Relaxed structures: P42/mcm AgTaF6(001) on R-3c Al2O3(01-12)

2 cells of AgTaF6(001) on 2 of Al2O3(01-12), with [100] along [01-1-1]; the film is strained by +3.3% and −4.1% in the plane and +0.7% along its normal. The learned potential PET-MAD placed the film on the substrate, for up to three pairs of terminations. DFT then relaxed up to 6 Å on each side of the interface, with the rest of the substrate held and the rest of the film rigid, and the same atoms of each slab alone.

The interface (8 Ag, 40 Al, 48 F, 60 O and 8 Ta atoms), relaxed in r2SCAN+rVV10:
164
Lattice="0 5.1145 0 -9.4981 0 0 0 0 48" pbc="T T F"
O -6.357 1.017 6.76
O -1.608 1.017 6.76
O -5.515 3.575 6.762
O -0.766 3.575 6.762
Al -4.884 0.123 7.169
Al -0.135 0.123 7.169
Al -6.988 2.68 7.169
Al -2.239 2.68 7.169
O -8.568 1.597 7.675
O -3.819 1.597 7.675
O -8.053 4.154 7.675
O -3.304 4.154 7.675
Al -7.141 0.474 8.45
Al -2.392 0.474 8.45
Al -9.48 3.032 8.451
Al -4.731 3.032 8.451
O -6.388 2.291 8.899
O -1.639 2.291 8.899
O -5.484 4.849 8.9
O -0.735 4.849 8.9
O -7.86 0.562 10.176
O -3.111 0.562 10.176
O -8.762 3.118 10.177
O -4.013 3.118 10.177
Al -7.122 2.348 10.562
Al -2.373 2.348 10.562
Al -4.75 4.905 10.563
Al -0.001 4.905 10.563
O -5.669 1.233 11.27
O -0.92 1.233 11.27
O -6.203 3.791 11.27
O -1.454 3.791 11.27
Al -7.124 0.119 11.978
Al -2.375 0.119 11.978
Al -4.749 2.676 11.978
Al 0 2.676 11.978
O -7.851 1.909 12.333
O -3.102 1.909 12.333
O -8.771 4.466 12.333
O -4.022 4.466 12.333
O -6.396 0.206 13.679
O -1.647 0.206 13.679
O -5.476 2.763 13.679
O -0.727 2.763 13.679
Al -7.124 1.996 14.034
Al -2.375 1.996 14.034
Al -4.749 4.553 14.034
Al 0 4.553 14.034
O -8.578 0.881 14.742
O -3.829 0.881 14.742
O -8.044 3.438 14.742
O -3.295 3.438 14.742
Al -4.749 2.323 15.45
Al 0 2.323 15.45
Al -7.124 4.881 15.45
Al -2.375 4.881 15.45
O -6.396 1.556 15.805
O -1.647 1.556 15.805
O -5.476 4.114 15.805
O -0.727 4.114 15.805
O -8.771 2.411 17.151
O -4.022 2.411 17.151
O -7.851 4.968 17.151
O -3.102 4.968 17.151
Al -7.124 1.643 17.506
Al -2.375 1.643 17.506
Al -4.749 4.201 17.506
Al 0 4.201 17.506
O -5.672 0.527 18.207
O -0.92 0.526 18.202
O -6.205 3.086 18.206
O -1.452 3.084 18.201
Al -4.746 1.967 18.91
Al -0.003 1.97 18.917
Al -7.127 4.527 18.92
Al -2.375 4.522 18.913
O -7.856 1.204 19.299
O -3.106 1.199 19.293
O -8.764 3.758 19.31
O -4.023 3.757 19.289
O -5.485 2.038 20.586
O -0.726 2.022 20.588
O -6.4 4.596 20.606
O -1.651 4.575 20.584
Al -7.145 1.304 21.011
Al -2.371 1.26 21.01
Al -4.744 3.837 21
Al -0.006 3.841 21.031
O -3.833 0.142 21.74
O -8.57 0.18 21.786
O -8.048 2.722 21.805
O -3.314 2.708 21.756
Al -4.793 1.628 22.301
Al -7.049 4.222 22.343
Al -0.139 1.645 22.359
Al -2.279 4.181 22.365
O -6.34 0.78 22.723
O -1.635 0.757 22.704
O -5.536 3.316 22.745
O -0.758 3.325 22.715
F -4.139 1.312 24.183
F -3.026 4.033 24.201
F -7.861 4.194 24.239
F -9.148 1.25 24.548
Ag -6.542 2.162 24.543
Ta -3.695 0.057 25.59
F -5.324 4.22 25.63
F -0.768 3.818 25.694
Ta -8.789 4.944 25.777
F -2.138 1.101 25.877
F -7.219 0.811 26.344
F -4.519 1.268 26.825
F -7.95 3.526 26.752
F -3.075 3.975 26.918
F -0.058 0.718 27.262
Ag -1.667 2.379 28.009
Ag -6.329 2.315 28.115
F -7.556 0.496 29.046
F -0.063 3.8 29.041
F -4.823 3.868 29.002
F -2.845 0.556 29.052
F -5.144 1.029 30.383
F -0.395 1.029 30.383
F -7.299 3.357 30.381
F -2.55 3.357 30.381
Ta -8.596 4.75 30.381
Ta -3.847 4.75 30.381
F -7.624 0.583 31.724
F -2.875 0.583 31.724
F -4.82 3.804 31.723
F -0.071 3.804 31.723
Ag -6.222 2.194 32.723
Ag -1.473 2.194 32.723
F -4.8 0.577 33.703
F -0.051 0.577 33.703
F -7.647 3.815 33.697
F -2.898 3.815 33.697
F -7.28 1.03 35.056
F -2.531 1.03 35.056
F -5.163 3.359 35.055
F -0.415 3.359 35.055
Ta -8.596 4.751 35.055
Ta -3.847 4.751 35.055
F -4.793 0.568 36.419
F -0.043 0.568 36.419
F -7.645 3.813 36.409
F -2.896 3.813 36.409
Ag -6.27 2.155 37.395
Ag -1.513 2.16 37.378
F -7.439 0.361 38.42
F -5.02 3.933 38.39
F -2.796 0.507 38.521
F -0.158 3.788 38.5
F -0.183 1.041 39.603
F -2.784 3.241 39.578
F -5.06 1.179 39.683
F -7.407 3.102 39.679
Ta -8.482 4.643 39.763
Ta -3.991 4.749 39.753
F -7.546 0.362 41.145
F -4.929 3.893 41.118
F -2.855 0.343 41.173
Ag -1.505 2.137 41.23
F -0.129 3.917 41.165

The strained slab of P42/mcm AgTaF6(001) alone (8 Ag, 48 F and 8 Ta atoms), relaxed in r2SCAN+rVV10:
64
Lattice="0 5.1145 0 -9.4981 0 0 0 0 30.24" pbc="T T F"
F -7.783 4.631 6.574
F -3.62 4.069 6.676
F -5.081 1.067 6.9
Ag -6.672 2.664 6.88
F -9.159 1.708 6.981
F -0.881 4.354 7.341
Ta -8.91 0.149 8.02
F -2.594 1.319 7.965
Ta -3.99 0.063 8.133
F -5.461 3.995 8.576
F -7.322 1.058 8.695
F -8.312 3.727 8.999
F -2.89 4.138 9.291
F -0.344 0.814 9.535
F -4.668 1.174 9.555
Ag -1.876 2.404 10.489
Ag -6.588 2.5 10.495
F -7.673 0.497 11.446
F -4.855 3.834 11.416
F -2.874 0.536 11.516
F -0.141 3.787 11.469
F -5.223 1.018 12.811
F -0.474 1.018 12.811
F -7.379 3.346 12.809
F -2.63 3.346 12.809
Ta -8.676 4.739 12.81
Ta -3.926 4.739 12.81
F -7.703 0.572 14.152
F -2.954 0.572 14.152
F -4.9 3.793 14.152
F -0.151 3.793 14.152
Ag -6.301 2.183 15.151
Ag -1.552 2.183 15.151
F -4.879 0.566 16.132
F -0.13 0.566 16.132
F -7.727 3.804 16.126
F -2.978 3.804 16.126
F -7.36 1.019 17.484
F -2.611 1.019 17.484
F -5.243 3.348 17.483
F -0.494 3.348 17.483
Ta -8.675 4.74 17.484
Ta -3.926 4.74 17.484
F -4.872 0.557 18.847
F -0.123 0.557 18.847
F -7.724 3.802 18.838
F -2.975 3.802 18.838
Ag -6.349 2.144 19.823
Ag -1.592 2.149 19.807
F -7.519 0.35 20.849
F -5.099 3.922 20.818
F -2.875 0.496 20.949
F -0.237 3.777 20.929
F -0.263 1.03 22.031
F -2.863 3.23 22.007
F -5.139 1.168 22.111
F -7.487 3.091 22.107
Ta -8.561 4.632 22.192
Ta -4.07 4.738 22.181
F -5.008 3.882 23.546
F -2.934 0.332 23.602
F -7.625 0.351 23.573
F -0.208 3.906 23.593
Ag -1.584 2.126 23.659
